Relaxed structures from a DFT study of these cases:
- N on O's site with added F near the interface of amorphous SiO2 on amorphous InGaZnO4 (model 2)
- N on O's site near the interface of amorphous SiO2 on amorphous InGaZnO4 (model 2)

They can include metastable forms and reference structures, such as a clean host or a free molecule. Learned potentials proposed many of the starting structures, and made any amorphous part.

A periodic cell (FGa20In20NO149Si35Zn20, charge +2), relaxed in r2SCAN:
246
Lattice="11 0 0 0 11 0 0 0 26.7144" pbc="T T T"
In 10.98 9.004 0.035
In 8.419 5.855 0.14
O 3.481 9.03 0.111
Zn 9.03 1.141 0.233
O 7.001 1.49 0.178
Zn 10.728 3.511 0.59
O 7.227 3.993 0.584
O 6.659 6.933 0.752
Zn 5.88 0.208 0.946
O 6.74 9.496 0.919
O 9.727 10.507 0.988
Ga 2.532 10.478 1.081
Zn 2.662 7.524 1.21
O 9.698 7.745 1.246
Zn 2.362 2.498 1.706
O 3.928 6.201 1.73
O 4.223 0.002 1.776
O 9.582 2.398 1.842
O 1.445 9.127 1.816
O 1.038 4.034 2.002
O 9.087 5.303 2.125
O 1.618 0.799 2.158
In 8.451 9.177 2.221
Zn 10.564 0.65 2.432
Zn 10.69 6.548 2.361
In 7.88 3.406 2.567
In 5.702 6.617 2.603
O 1.456 6.786 2.983
O 3.468 3.24 3.051
In 2.791 5.179 3.177
O 6.607 1.941 3.342
Ga 4.565 10.188 3.422
O 7.454 7.592 3.455
O 8.928 10.728 3.531
Ga 1.657 8.539 3.626
In 10.998 3.482 3.704
O 6.739 5.022 3.656
O 3.555 8.675 3.738
Ga 8.483 5.947 3.844
O 6.349 10.115 3.803
Zn 4.826 2.312 3.998
Zn 1.917 0.746 4.229
O 0.152 1.54 4.275
Ga 7.367 0.6 4.39
O 9.132 4.02 4.4
O 3.859 0.545 4.467
O 4.414 6.16 4.483
O 10.031 6.739 4.455
O 0.947 9.917 4.651
O 1.502 4.547 5.064
Zn 6.904 8.619 5.126
Zn 10.077 10.973 5.127
Ga 5.745 5.063 5.333
Ga 3.726 7.614 5.506
O 8.623 1.25 5.631
O 4.598 3.536 5.628
O 1.814 7.678 5.609
Ga 2.755 3.487 6.033
O 5.027 8.906 6.016
In 0.275 6.23 6.051
O 6.68 6.696 6.141
O 8.318 9.498 6.149
O 6.162 0.904 6.224
O 2.348 1.679 6.272
In 8.995 3.153 6.363
O 7.058 4.192 6.439
Ga 1.122 9.369 6.491
In 4.312 10.968 6.458
O 10.934 10.822 6.928
O 9.598 5.222 7.067
Zn 6.098 2.636 7.213
O 3.979 6.596 7.172
Zn 7.827 0.315 7.256
Ga 0.827 1.363 7.342
Ga 7.807 5.78 7.293
O 2.704 9.823 7.296
O 10.826 2.888 7.384
Zn 5.607 7.661 7.514
O 10.954 8.251 7.583
Ga 9.161 8.841 7.601
O 2.744 3.935 7.82
O 8.011 2.188 8.133
Ga 2.926 5.704 8.336
O 1.072 6.007 8.282
O 8.437 7.331 8.374
O 4.456 0.559 8.545
Zn 10.911 4.428 8.522
Zn 3.261 2.268 8.704
O 8.402 10.1 8.811
O 1.56 1.241 9.03
O 5.394 3.071 8.969
O 7.069 5.418 9.028
O 5.474 8.678 9.065
In 3.615 9.652 9.157
Ga 0.645 7.649 9.338
Ga 8.573 2.649 9.795
Ga 5.633 4.654 9.839
O 2.537 7.81 9.756
Ga 8.668 6.156 9.852
O 9.417 4.362 10.024
O 3.857 5.442 10.004
Zn 9.814 10.653 10.055
O 9.975 1.553 10.289
In 7.075 9.034 10.273
O 0.184 9.277 10.342
In 5.279 1.365 10.352
Ga 0.771 2.016 10.476
O 10.46 6.721 10.539
O 3.507 2.444 10.672
O 1.155 3.825 10.809
O 3.499 10.539 11.049
O 7.291 2.203 11.102
O 7.931 7.223 11.184
Ga 2.999 4.116 11.312
Ga 3.546 7.113 11.256
O 6.092 10.665 11.344
O 5.9 4.849 11.648
Zn 10.723 4.898 11.583
O 8.678 9.854 11.571
In 1.582 10.031 11.685
O 5.249 7.82 11.817
O 1.077 1.049 11.992
In 9.697 8.129 12.206
O 2.663 5.787 12.322
In 7.653 0.516 12.461
O 2.776 8.39 12.498
Zn 6.622 3.434 12.663
In 4.534 9.663 12.7
In 6.673 6.494 12.763
O 3.622 3.429 12.977
F 10.817 6.415 13.095
In 2.33 1.824 13.412
O 0.358 9.091 13.356
N 10.236 3.84 13.462
Zn 1.562 7.232 13.463
O 6.215 1.837 13.552
O 7.812 4.795 13.612
O 10.904 2.885 13.775
O 8.322 7.544 13.809
O 9.025 0.884 13.853
O 2.4 10.72 13.868
In 3.413 5.026 14.256
O 5.546 10.506 14.263
O 5.219 6.253 14.373
Si 1.12 9.972 14.555
Si 8.889 4.295 14.698
Si 5.609 1.016 14.82
O 2.052 3.148 15.045
O 0.139 0.073 15.162
Si 9.518 0.101 15.15
O 4.109 1.592 15.194
O 2.202 6.491 15.206
O 8.893 9.614 15.198
Si 8.205 8.181 15.308
O 8.231 3.088 15.499
O 6.617 8.178 15.618
Si 5.326 7.251 15.678
O 4.06 8.256 15.679
O 1.527 8.945 15.724
O 9.7 5.192 15.767
Si 3.215 2.666 16.042
Si 2.572 7.797 16.145
O 6.508 1.252 16.155
O 4.11 4.061 16.212
O 9.094 0.824 16.523
Si 7.93 1.917 16.589
O 8.854 7.414 16.568
O 5.261 6.291 16.982
Si 9.349 6.003 17.165
O 2.705 2.049 17.387
Si 4.763 4.855 17.514
O 2.564 7.585 17.721
O 5.954 3.958 18.044
O 8.223 5.183 17.98
O 8.013 2.519 18.076
O 10.555 6.271 18.195
O 0.539 0.842 18.379
Si 7.455 3.92 18.644
O 3.633 4.942 18.633
Si 1.803 1.833 18.699
O 1.264 3.249 19.242
Si 2.571 7.967 19.303
O 9.805 9.789 19.297
Si 10.748 0.094 19.594
O 2.997 9.497 19.553
O 2.837 1.141 19.731
Si 10.837 6.609 19.778
O 1.107 7.597 19.85
O 3.621 7.062 20.114
O 7.455 3.941 20.246
Si 3.774 5.464 20.181
O 9.818 1.168 20.387
O 0.094 5.2 20.547
O 9.646 7.454 20.486
Si 2.533 10.741 20.49
O 0.934 10.632 20.614
Si 1.198 4.013 20.674
O 5.237 5.194 20.728
Si 9.235 9.014 20.652
O 2.625 4.71 21.013
O 7.644 9.069 20.999
Si 6.472 4.457 21.441
Si 9.32 0.616 21.838
O 0.934 2.868 21.785
O 7.7 0.559 21.934
O 9.784 10.012 21.865
O 3.192 10.804 21.936
Si 7.163 10.032 22.245
O 5.856 3.213 22.269
O 5.569 9.895 22.302
O 7.231 5.511 22.362
O 9.986 1.536 22.979
Si 4.357 10.669 23.027
Si 0.419 2.271 23.193
O 9.557 5 23.432
O 8.77 7.427 23.397
O 4.939 1.083 23.55
Si 8.209 5.909 23.582
Si 5.325 2.638 23.665
O 7.769 9.75 23.73
O 1.353 1.223 24.031
O 3.953 3.366 24.203
O 0.432 3.487 24.24
O 0.902 6.005 24.28
O 3.764 9.868 24.291
Si 8.816 8.7 24.398
Si 10.733 4.901 24.51
O 6.48 2.902 24.785
O 3.201 7.307 24.799
O 10.261 9.207 24.837
O 7.539 5.684 25.005
Si 3.951 8.651 25.327
Si 2.028 6.353 25.387
O 5.545 8.37 25.427
Si 1.19 1.253 25.655
Si 3.452 3.515 25.73
O 8.118 8.235 25.818
O 2.715 4.939 25.93
O 10.215 4.918 26.07
O 10.776 1.823 26.213
O 2.379 2.335 26.264
O 1.503 10.789 26.262
Si 6.372 2.955 26.402
Si 6.679 8.273 26.544
O 1.282 7.135 26.596
O 4.751 3.182 26.696

A periodic cell (FGa20In20NO149Si35Zn20), relaxed in r2SCAN:
246
Lattice="11 0 0 0 11 0 0 0 26.7144" pbc="T T T"
O 4.776 3.188 0.009
In 0.014 9.045 0.046
In 8.466 5.86 0.145
O 3.514 9.063 0.107
Zn 9.057 1.181 0.247
O 7.03 1.503 0.224
Zn 10.768 3.528 0.61
O 7.249 4.019 0.602
O 6.712 6.951 0.747
O 6.809 9.521 0.907
Zn 5.929 0.218 1.008
O 9.772 10.553 0.992
Ga 2.562 10.523 1.085
Zn 2.685 7.572 1.224
O 9.735 7.801 1.263
Zn 2.385 2.553 1.733
O 3.982 6.259 1.705
O 4.25 0.036 1.781
O 9.583 2.437 1.803
O 1.466 9.179 1.806
O 1.063 4.082 2.008
O 1.66 0.848 2.149
O 9.128 5.352 2.126
In 8.501 9.248 2.252
Zn 10.602 0.734 2.437
Zn 10.728 6.604 2.378
In 7.93 3.461 2.601
In 5.748 6.674 2.603
O 1.512 6.852 2.94
O 3.538 3.325 3.006
In 2.854 5.256 3.183
O 6.636 2.017 3.355
Ga 4.599 10.255 3.447
O 7.501 7.658 3.453
O 8.961 10.832 3.528
Ga 1.676 8.6 3.636
O 6.788 5.095 3.667
O 3.577 8.748 3.713
In 0.081 3.614 3.776
O 6.4 10.199 3.753
Ga 8.528 6.012 3.861
Zn 4.856 2.399 4.022
O 0.189 1.642 4.222
Zn 1.965 0.849 4.253
Ga 7.396 0.688 4.426
O 9.183 4.112 4.414
O 10.092 6.79 4.449
O 3.918 0.62 4.485
O 4.463 6.261 4.452
O 0.967 10.021 4.612
O 1.557 4.681 5.046
Zn 10.113 0.102 5.121
Zn 6.929 8.692 5.112
Ga 5.777 5.165 5.35
Ga 3.748 7.711 5.487
O 8.685 1.398 5.622
O 4.625 3.651 5.597
O 1.832 7.778 5.56
O 5.074 9.003 5.963
Ga 2.798 3.645 6.052
In 0.268 6.357 6.143
O 8.363 9.588 6.072
O 6.241 0.979 6.203
O 2.36 1.841 6.155
O 6.694 6.784 6.155
In 9.062 3.313 6.412
O 7.074 4.282 6.448
In 4.391 0.042 6.484
Ga 1.135 9.501 6.457
O 0.007 10.989 6.895
O 4.017 6.691 7.11
Zn 6.189 2.702 7.242
O 9.564 5.382 7.153
O 2.748 9.884 7.234
Zn 7.94 0.454 7.257
Ga 0.896 1.541 7.291
O 10.929 3.097 7.365
Ga 7.76 5.861 7.372
Zn 5.603 7.786 7.52
O 10.931 8.35 7.467
Ga 9.132 8.892 7.545
O 2.818 4.112 7.818
O 8.089 2.325 8.108
O 1.085 6.145 8.234
Ga 2.964 5.914 8.369
O 8.272 7.511 8.433
O 4.498 0.633 8.537
Zn 3.43 2.468 8.703
Zn 0.072 4.505 8.726
O 8.5 10.223 8.731
O 1.737 1.41 8.91
O 5.483 3.079 8.985
O 7.102 5.45 9.104
O 5.466 8.812 9.06
In 3.545 9.768 9.159
Ga 0.689 7.851 9.288
O 2.638 7.777 9.6
Ga 8.639 2.731 9.792
Ga 5.644 4.65 9.913
Ga 8.723 6.259 9.899
Zn 10.018 10.667 9.928
O 3.912 5.502 9.986
O 0.661 9.634 10.017
O 10.064 1.604 10.085
O 9.437 4.464 10.133
In 7.205 9.056 10.142
Ga 0.855 2.044 10.354
O 10.348 7.178 10.372
In 5.243 1.347 10.47
O 1.034 3.924 10.582
O 3.61 2.642 10.664
O 3.591 10.692 11.038
O 7.396 2.189 11.077
Ga 3.555 7.138 11.186
Ga 2.819 4.172 11.299
O 7.872 7.226 11.265
O 6.242 10.621 11.289
O 8.887 9.88 11.426
O 5.906 4.737 11.724
O 5.239 7.729 11.795
In 1.637 10.223 11.807
O 1.08 1.187 11.901
Zn 10.519 4.288 11.893
O 2.624 5.889 12.225
In 9.553 8.08 12.331
In 7.841 0.535 12.364
O 2.737 8.498 12.373
In 4.656 9.607 12.52
Zn 6.858 3.384 12.713
F 10.725 6.266 12.833
In 6.62 6.401 12.831
O 2.769 3.478 13.004
O 6.106 1.728 13.329
Zn 1.445 7.267 13.257
N 9.86 3.291 13.398
O 0.222 8.97 13.376
In 1.601 1.986 13.809
O 7.768 4.785 13.775
O 8.2 7.546 13.95
O 1.912 10.859 13.975
O 10.606 2.294 14.154
In 3.148 5.063 14.245
O 5.181 10.449 14.236
O 8.241 10.878 14.185
O 5 6.203 14.315
Si 5.393 0.984 14.601
Si 0.77 9.933 14.638
Si 8.946 4.024 14.651
O 3.93 1.695 14.92
O 1.948 6.603 15.072
O 10.65 10.854 15.284
O 2.302 3.631 15.538
Si 9.069 10.647 15.518
O 8.109 2.974 15.579
Si 5.048 7.2 15.624
Si 8.015 7.827 15.556
O 3.851 8.28 15.581
O 9.879 4.876 15.715
O 6.411 8.01 15.72
O 1.315 8.999 15.821
O 6.204 1.197 15.986
O 8.852 9.113 16.006
Si 3.45 2.682 16.127
Si 2.37 7.827 16.077
O 4.74 3.601 16.508
Si 7.574 1.82 16.573
O 8.38 6.667 16.623
O 8.653 0.634 16.723
O 4.703 6.227 16.862
Si 9.479 5.589 17.127
O 2.791 1.796 17.278
Si 4.942 4.807 17.566
O 2.417 7.556 17.653
O 10.599 6.344 18.046
O 7.319 2.392 18.067
O 8.926 4.482 18.174
O 6.418 4.853 18.151
O 0.598 0.731 18.327
Si 1.897 1.702 18.601
Si 7.551 3.85 18.71
O 3.864 4.568 18.732
O 1.366 3.124 19.157
Si 2.571 7.852 19.231
O 9.851 9.711 19.268
Si 10.805 0.011 19.547
O 3.039 9.358 19.575
O 2.9 1.017 19.675
Si 10.851 6.537 19.658
O 3.674 6.897 19.9
O 1.144 7.478 19.876
Si 3.825 5.321 20.173
O 9.876 1.096 20.335
O 7.446 3.812 20.315
O 0.078 5.082 20.365
O 9.668 7.371 20.42
Si 2.581 10.639 20.457
Si 1.206 3.925 20.559
Si 9.274 8.934 20.614
O 0.98 10.552 20.584
O 5.213 5.157 20.925
O 2.589 4.671 20.97
O 7.684 9.003 20.986
Si 6.498 4.392 21.496
O 0.933 2.813 21.71
Si 9.377 0.553 21.788
O 9.824 9.944 21.828
O 7.756 0.509 21.881
O 3.237 10.758 21.908
Si 7.214 9.993 22.216
O 5.92 3.133 22.326
O 5.619 9.879 22.291
O 7.29 5.459 22.379
O 10.032 1.478 22.935
Si 4.391 10.634 23.012
Si 0.453 2.244 23.142
O 9.623 5.005 23.416
O 8.815 7.416 23.386
O 4.948 1.04 23.586
Si 8.268 5.893 23.58
Si 5.355 2.591 23.711
O 7.819 9.735 23.707
O 1.386 1.217 24.011
O 3.991 3.349 24.226
O 0.475 3.474 24.176
O 0.968 5.991 24.284
O 3.784 9.818 24.257
Si 8.867 8.692 24.384
Si 10.795 4.887 24.494
O 6.505 2.868 24.83
O 3.266 7.285 24.833
O 10.308 9.201 24.829
O 7.606 5.669 25.007
Si 3.995 8.648 25.34
Si 2.071 6.351 25.41
O 5.594 8.395 25.438
Si 1.216 1.27 25.639
Si 3.484 3.513 25.749
O 8.166 8.232 25.802
O 2.748 4.934 25.953
O 10.266 4.907 26.05
O 10.805 1.849 26.188
O 2.404 2.341 26.255
O 1.532 10.81 26.253
Si 6.398 2.96 26.447
Si 6.738 8.293 26.547
O 1.316 7.153 26.595

A periodic cell (FGa20In20NO149Si35Zn20, charge +3, net moment 1 μB), relaxed in r2SCAN:
246
Lattice="11 0 0 0 11 0 0 0 26.7144" pbc="T T T"
O 4.717 3.201 0.005
In 10.959 9.033 0.004
In 8.398 5.881 0.119
O 3.451 9.074 0.057
Zn 9.005 1.178 0.23
O 6.98 1.519 0.205
Zn 10.722 3.544 0.589
O 7.201 4.022 0.59
O 6.619 6.948 0.725
Zn 5.842 0.206 0.888
O 6.715 9.508 0.901
O 9.706 10.539 0.972
Ga 2.516 10.5 1.067
Zn 2.659 7.562 1.171
O 9.685 7.781 1.224
Zn 2.363 2.524 1.711
O 3.9 6.242 1.729
O 4.204 0.027 1.764
O 1.451 9.139 1.809
O 9.586 2.433 1.863
O 1.038 4.067 2.003
O 9.076 5.345 2.106
O 1.601 0.822 2.153
In 8.442 9.216 2.194
Zn 10.691 6.596 2.327
Zn 10.56 0.676 2.415
In 7.877 3.457 2.56
In 5.683 6.661 2.585
O 1.431 6.81 3.028
O 3.449 3.267 3.078
In 2.777 5.21 3.174
O 6.615 2.013 3.382
O 7.43 7.65 3.429
Ga 4.565 10.24 3.417
O 8.95 10.762 3.525
Ga 1.675 8.575 3.612
In 10.992 3.506 3.693
O 6.737 5.078 3.653
O 3.572 8.716 3.734
Ga 8.47 6.011 3.811
O 6.351 10.178 3.802
Zn 4.827 2.365 4.02
Zn 1.928 0.785 4.198
Ga 7.401 0.641 4.349
O 0.175 1.582 4.305
O 9.139 4.075 4.393
O 9.998 6.829 4.421
O 3.857 0.592 4.468
O 4.417 6.204 4.48
O 0.963 9.957 4.643
Zn 10.096 0.035 5.133
O 1.507 4.587 5.091
Zn 6.9 8.674 5.105
Ga 5.75 5.122 5.33
Ga 3.747 7.657 5.501
O 8.609 1.282 5.636
O 1.846 7.728 5.621
O 4.606 3.595 5.66
In 0.286 6.299 5.954
O 5.024 8.966 6.023
Ga 2.768 3.552 6.084
O 6.699 6.762 6.136
O 8.297 9.554 6.149
O 6.136 0.968 6.291
O 2.409 1.732 6.338
In 8.974 3.197 6.337
O 7.06 4.252 6.442
In 4.287 0.035 6.471
Ga 1.144 9.43 6.473
O 10.966 10.883 6.941
O 9.62 5.308 7.014
Zn 6.074 2.712 7.213
O 4.023 6.624 7.18
Zn 7.808 0.375 7.257
O 10.813 2.918 7.339
Ga 7.836 5.846 7.267
O 2.705 9.868 7.331
Ga 0.862 1.423 7.356
Zn 5.625 7.734 7.506
O 10.955 8.285 7.508
Ga 9.175 8.892 7.567
O 2.751 4.002 7.883
O 8.021 2.281 8.162
O 1.091 6.068 8.329
Zn 10.932 4.498 8.367
Ga 2.955 5.788 8.375
O 8.432 7.412 8.408
O 4.443 0.578 8.593
Zn 3.301 2.322 8.781
O 8.47 10.175 8.797
O 5.326 3.082 9.002
O 7.171 5.395 9.002
O 1.573 1.409 9.067
O 5.539 8.723 9.083
Ga 0.724 7.792 9.244
In 3.649 9.65 9.172
O 2.642 7.743 9.69
Ga 8.613 2.745 9.815
Ga 5.735 4.665 9.822
Ga 8.707 6.203 9.852
O 9.557 4.466 10.014
O 3.949 5.418 10.047
Zn 9.941 10.707 9.972
O 0.465 9.504 10.094
In 7.204 9.054 10.223
In 5.396 1.302 10.321
O 9.977 1.62 10.372
Ga 0.763 2.087 10.543
O 10.522 6.969 10.501
O 3.603 2.333 10.934
O 1.335 3.835 10.937
O 7.297 2.198 11.084
O 3.573 10.544 11.084
Zn 0.162 5.269 11.181
O 7.987 7.243 11.219
Ga 3.577 7.09 11.254
Ga 3.199 4.141 11.357
O 6.215 10.613 11.368
O 8.855 9.887 11.543
O 6.169 4.833 11.582
In 1.619 10.084 11.709
O 5.272 7.734 11.819
O 1.143 1.125 12.044
O 2.69 5.759 12.34
In 9.687 8.126 12.312
In 7.802 0.571 12.396
O 2.769 8.367 12.439
In 4.61 9.573 12.653
Zn 6.232 3.373 12.791
In 6.718 6.454 12.785
O 4.141 3.588 13
F 10.865 6.283 12.979
In 2.811 1.781 13.093
O 10.764 3.237 13.438
O 0.385 9.079 13.372
Zn 1.567 7.247 13.471
O 6.309 1.67 13.636
N 9.652 3.095 13.689
O 7.68 4.707 13.817
O 2.428 10.719 13.817
O 8.335 7.507 13.858
O 9.059 0.848 13.952
In 3.453 5.062 14.287
O 5.48 10.34 14.305
O 5.255 6.295 14.388
Si 1.171 10.002 14.561
O 2.187 3.126 14.689
Si 5.618 0.83 14.864
Si 8.576 4.1 14.97
O 4.136 1.53 15.136
O 0.16 0.048 15.223
O 2.207 6.512 15.197
Si 9.546 0.036 15.255
O 8.953 9.533 15.29
Si 8.244 8.097 15.384
Si 5.366 7.215 15.748
O 6.674 8.127 15.746
O 1.6 8.973 15.716
O 7.819 2.979 15.765
O 4.105 8.215 15.794
Si 3.155 2.62 15.882
O 9.643 4.895 15.863
O 4.052 3.993 16.201
Si 2.59 7.793 16.177
O 6.43 0.918 16.272
O 9.065 0.785 16.593
O 8.911 7.214 16.551
Si 7.763 1.697 16.779
O 5.29 6.17 16.984
O 2.423 2.057 17.147
Si 9.335 5.813 17.23
Si 4.729 4.756 17.519
O 2.494 7.535 17.738
O 8.191 4.99 18.015
O 5.89 3.83 18.072
O 0.433 0.804 18.327
O 7.851 2.287 18.264
O 10.525 6.123 18.252
Si 1.707 1.797 18.572
O 3.591 4.894 18.619
Si 7.375 3.769 18.72
O 1.219 3.197 19.207
Si 2.522 7.917 19.324
O 9.787 9.736 19.302
O 2.824 1.077 19.496
Si 10.708 0.062 19.584
O 2.973 9.44 19.561
Si 10.806 6.534 19.825
O 1.056 7.547 19.866
O 3.568 7.001 20.122
Si 3.74 5.407 20.172
O 7.412 3.874 20.309
O 9.783 1.133 20.381
Si 2.531 10.756 20.403
O 9.607 7.398 20.495
O 0.082 5.133 20.598
O 0.935 10.656 20.575
Si 1.181 3.933 20.66
O 5.212 5.157 20.703
Si 9.213 8.968 20.661
O 2.612 4.619 20.997
O 7.621 9.038 20.996
Si 6.421 4.436 21.473
Si 9.297 0.582 21.835
O 0.929 2.775 21.757
O 3.217 10.932 21.833
O 7.678 0.534 21.917
O 9.772 9.978 21.859
Si 7.126 10.015 22.225
O 5.791 3.202 22.297
O 5.532 9.898 22.261
O 7.176 5.51 22.371
O 9.964 1.5 22.978
Si 4.321 10.684 22.975
Si 0.396 2.239 23.181
O 9.517 4.997 23.42
O 8.743 7.423 23.386
O 4.917 1.058 23.588
Si 8.174 5.909 23.576
Si 5.28 2.62 23.694
O 7.724 9.738 23.714
O 1.33 1.215 24.045
O 3.906 3.347 24.223
O 0.404 3.484 24.194
O 3.682 9.831 24.186
O 0.873 6.003 24.274
Si 8.784 8.701 24.379
Si 10.704 4.894 24.486
O 6.438 2.905 24.805
O 3.181 7.293 24.8
O 10.225 9.221 24.815
O 7.504 5.688 25
Si 3.915 8.666 25.275
Si 1.995 6.353 25.384
O 5.516 8.418 25.395
Si 1.154 1.268 25.664
Si 3.417 3.521 25.747
O 8.089 8.237 25.804
O 2.673 4.94 25.944
O 10.188 4.917 26.05
O 10.745 1.855 26.214
O 2.348 2.338 26.285
O 1.451 10.801 26.273
Si 6.339 2.978 26.42
Si 6.644 8.289 26.518
O 1.256 7.15 26.592

A periodic cell (FGa20In20NO149Si35Zn20, charge +1, net moment 1 μB), relaxed in r2SCAN:
246
Lattice="11 0 0 0 11 0 0 0 26.7144" pbc="T T T"
O 4.73 3.187 0.019
In 10.981 9.046 0.018
In 8.402 5.853 0.11
O 3.462 9.092 0.054
Zn 9.016 1.183 0.245
O 6.984 1.499 0.201
Zn 10.724 3.54 0.635
O 7.212 4.009 0.588
O 6.643 6.943 0.722
Zn 5.873 0.192 0.93
O 6.779 9.51 0.892
O 9.744 10.553 0.975
Ga 2.531 10.524 1.088
Zn 2.676 7.585 1.211
O 9.723 7.806 1.246
O 3.956 6.282 1.741
O 4.229 0.023 1.779
O 9.552 2.42 1.813
Zn 2.356 2.559 1.761
O 1.474 9.166 1.83
O 1.029 4.083 2.041
O 9.089 5.363 2.096
O 1.632 0.846 2.165
In 8.49 9.247 2.226
Zn 10.73 6.605 2.338
Zn 10.576 0.732 2.442
In 7.911 3.475 2.586
In 5.734 6.696 2.613
O 3.51 3.326 3.043
O 1.494 6.845 2.99
In 2.847 5.263 3.218
O 6.632 2.039 3.385
O 7.488 7.674 3.442
Ga 4.596 10.272 3.452
O 8.973 10.819 3.523
O 6.776 5.111 3.676
Ga 1.704 8.6 3.652
In 0.087 3.595 3.822
Ga 8.522 6.026 3.829
O 3.603 8.753 3.75
O 6.392 10.207 3.79
Zn 4.851 2.413 4.043
Zn 1.954 0.828 4.255
O 0.192 1.624 4.273
Ga 7.414 0.684 4.392
O 9.169 4.101 4.39
O 10.087 6.8 4.413
O 3.898 0.632 4.489
O 4.466 6.263 4.497
O 0.983 10.003 4.658
O 1.58 4.657 5.105
Zn 6.941 8.708 5.128
Zn 10.113 0.066 5.153
Ga 5.786 5.177 5.366
Ga 3.791 7.715 5.538
O 8.66 1.351 5.634
O 4.636 3.649 5.647
O 1.884 7.781 5.6
O 5.081 9.023 6.034
Ga 2.816 3.614 6.134
In 0.315 6.376 6.062
O 8.399 9.593 6.077
O 6.732 6.823 6.157
O 6.198 1.016 6.269
O 2.417 1.795 6.283
In 9.01 3.273 6.368
In 4.348 0.092 6.509
O 7.075 4.311 6.475
Ga 1.174 9.494 6.501
O 9.617 5.367 7.026
O 0.021 10.964 6.952
O 4.068 6.687 7.192
Zn 7.881 0.465 7.276
Zn 6.133 2.75 7.275
O 10.905 3.046 7.274
Ga 7.843 5.904 7.324
O 2.763 9.899 7.319
Ga 0.904 1.516 7.371
O 10.984 8.331 7.493
Ga 9.202 8.934 7.543
Zn 5.666 7.793 7.563
O 2.85 4.074 7.911
O 8.054 2.356 8.129
O 1.115 6.117 8.227
Ga 2.993 5.876 8.42
O 8.457 7.487 8.413
Zn 10.935 4.557 8.466
O 4.5 0.631 8.612
O 8.524 10.243 8.735
Zn 3.378 2.399 8.863
O 5.383 3.113 9.049
O 7.131 5.547 9.047
O 1.642 1.505 9.052
O 5.591 8.832 9.108
In 3.657 9.699 9.189
Ga 0.726 7.767 9.3
O 2.686 7.701 9.65
Ga 8.633 2.777 9.819
O 9.508 4.511 9.931
Ga 5.773 4.691 9.892
Ga 8.74 6.311 9.898
Zn 10.065 10.716 9.896
O 0.621 9.54 10.03
O 10.045 1.635 10.137
O 3.985 5.443 10.088
In 7.288 9.199 10.242
In 5.431 1.315 10.426
Ga 0.755 2.198 10.508
O 10.525 6.936 10.51
O 1.303 3.964 10.809
O 7.347 2.18 11.024
O 3.619 2.403 10.968
O 3.62 10.614 11.074
Ga 3.573 7.121 11.273
O 7.988 7.344 11.274
Ga 3.133 4.212 11.354
Zn 10.834 5.055 11.526
O 8.994 10.016 11.458
O 6.331 10.664 11.451
O 6.26 4.811 11.634
In 1.649 10.168 11.745
O 5.281 7.684 11.821
O 1.132 1.202 11.976
O 2.627 5.84 12.342
In 9.579 8.267 12.447
O 2.79 8.461 12.411
In 8.087 0.836 12.534
O 10.044 3.419 12.461
In 4.747 9.583 12.545
In 6.73 6.421 12.86
Zn 6.163 3.458 12.983
O 4.077 3.708 13.016
In 2.709 1.892 13.125
F 10.771 6.429 13.051
N 9.312 2.812 13.378
Zn 1.519 7.342 13.391
O 0.354 9.103 13.366
O 6.251 1.659 13.593
O 2.199 10.881 13.869
O 8.277 7.464 13.952
O 7.476 4.636 14.066
O 8.373 10.63 14.154
In 3.385 5.186 14.29
O 5.164 10.37 14.323
O 5.177 6.421 14.415
Si 0.998 10.088 14.589
O 2.107 3.285 14.717
Si 5.492 0.844 14.788
Si 8.676 3.785 14.759
O 4.038 1.655 15.014
O 2.143 6.656 15.148
O 10.815 10.992 15.178
Si 9.284 10.503 15.454
Si 8.185 7.8 15.557
O 8.054 2.66 15.731
O 9.738 4.62 15.718
Si 3.116 2.726 15.847
Si 5.294 7.339 15.773
O 6.635 8.213 15.809
O 4.041 8.347 15.829
O 1.521 9.116 15.767
O 9.288 8.925 15.875
Si 2.518 7.914 16.144
O 6.203 0.937 16.237
O 4.057 4.057 16.191
O 8.405 6.586 16.585
O 8.745 0.319 16.732
Si 7.641 1.48 16.749
O 5.157 6.302 17.016
O 2.442 2.077 17.113
Si 9.384 5.423 17.121
Si 4.783 4.814 17.48
O 2.429 7.543 17.69
O 6.078 4.014 17.906
O 8.633 4.434 18.142
O 10.526 6.117 18.061
O 0.441 0.795 18.28
O 7.588 2.006 18.272
Si 1.726 1.781 18.522
O 3.696 4.776 18.649
Si 7.413 3.551 18.695
O 1.232 3.165 19.18
Si 2.482 7.885 19.27
O 9.801 9.728 19.256
O 2.835 1.043 19.448
Si 10.711 0.057 19.535
O 2.943 9.401 19.552
Si 10.76 6.496 19.65
O 1.016 7.501 19.803
O 3.545 6.967 20.046
Si 3.742 5.38 20.164
O 7.292 3.719 20.281
O 9.565 7.364 20.35
O 9.784 1.116 20.35
Si 2.531 10.736 20.37
O 0.028 5.104 20.462
O 0.934 10.672 20.548
Si 1.147 3.933 20.608
Si 9.213 8.936 20.588
O 5.183 5.176 20.799
O 2.565 4.636 20.967
O 7.627 9.02 20.962
Si 6.4 4.369 21.463
O 0.903 2.796 21.735
Si 9.328 0.543 21.806
O 9.784 9.932 21.807
O 3.233 10.909 21.799
O 7.709 0.507 21.913
Si 7.152 9.988 22.207
O 5.754 3.161 22.312
O 7.25 5.402 22.331
O 5.556 9.895 22.255
O 10.002 1.452 22.953
Si 4.323 10.659 22.957
Si 0.416 2.228 23.166
O 9.576 4.978 23.415
O 8.75 7.38 23.353
Si 8.209 5.854 23.549
O 4.888 1.031 23.604
Si 5.262 2.592 23.715
O 7.756 9.694 23.691
O 1.354 1.21 24.039
O 3.899 3.334 24.246
O 0.435 3.466 24.19
O 3.686 9.783 24.152
O 0.916 5.985 24.299
Si 8.811 8.651 24.358
Si 10.745 4.876 24.5
O 6.43 2.877 24.812
O 3.225 7.271 24.829
O 10.252 9.161 24.805
O 7.534 5.638 24.971
Si 3.937 8.662 25.287
Si 2.027 6.347 25.417
O 5.542 8.439 25.41
Si 1.166 1.274 25.664
Si 3.425 3.511 25.776
O 8.112 8.188 25.78
O 2.696 4.935 25.982
O 10.212 4.902 26.055
O 10.757 1.861 26.2
O 2.354 2.337 26.295
O 1.469 10.808 26.275
Si 6.349 2.958 26.432
Si 6.682 8.287 26.523
O 1.285 7.159 26.607
